Relaxed structures from a DFT study of cleavage through a sheet of Co on Al sites in the (111) plane of Al (Fm-3m); 3.63 Co per nm² or 1 per 4 primitive cells of the plane, neutral cell, cut between atomic planes 2.30 Å apart

They can include metastable forms, forms that only their symmetry keeps from distorting, and reference structures, such as a clean host or a free molecule. Many lattices were held, and may come from another functional. Learned potentials proposed many of the starting structures, and made any amorphous part.

A slab (27 Al and 1 Co atoms, net moment 1.4 μB), relaxed in r2SCAN with the first 4 atoms held:
28
Lattice="5.6401 0 0 2.82 4.8844 0 0 0 26.3" pbc="T T F"
Al 1.41 0.814 13.158
Al 4.23 0.814 13.158
Al 2.82 3.256 13.158
Al 5.64 3.256 13.158
Al 1.406 0.817 6.199
Al 4.226 0.818 6.196
Al 2.817 3.258 6.196
Al 5.635 3.258 6.196
Al 2.817 1.631 8.526
Al 5.636 1.631 8.526
Al 4.226 4.072 8.526
Al 7.046 4.073 8.522
Al 2.817 0.002 10.838
Al 5.639 0.002 10.838
Al 4.228 2.444 10.831
Al 7.048 2.442 10.838
Al 2.815 1.622 15.471
Al 5.651 1.622 15.472
Al 4.232 4.078 15.471
Al 7.053 4.069 15.475
Al 4.234 2.44 17.703
Al 0.019 0.005 17.796
Al 2.814 0.003 17.792
Al 1.415 2.424 17.796
Co 1.429 0.803 19.738
Al 4.231 0.831 20.048
Al 5.626 3.247 20.048
Al 2.838 3.246 20.05

A periodic cell of the crystal with a sheet of the guest (Al27Co, net moment 0.3 μB), relaxed in r2SCAN with its height free:
{"group": "R-3m", "cell": {"a": 5.64, "c": 47.586}, "sites": [["Al", "6c", 0, 0, 0.1425], ["Al", "6c", 0, 0, 0.2859], ["Al", "6c", 0, 0, 0.4273], ["Al", "9e", 0, 0.5, 0], ["Al", "18h", 0.0002, 0.5001, 0.8575], ["Al", "18h", 0.002, 0.501, 0.5726], ["Al", "18h", 0.0069, 0.5034, 0.7118], ["Co", "3a", 0, 0, 0]]}
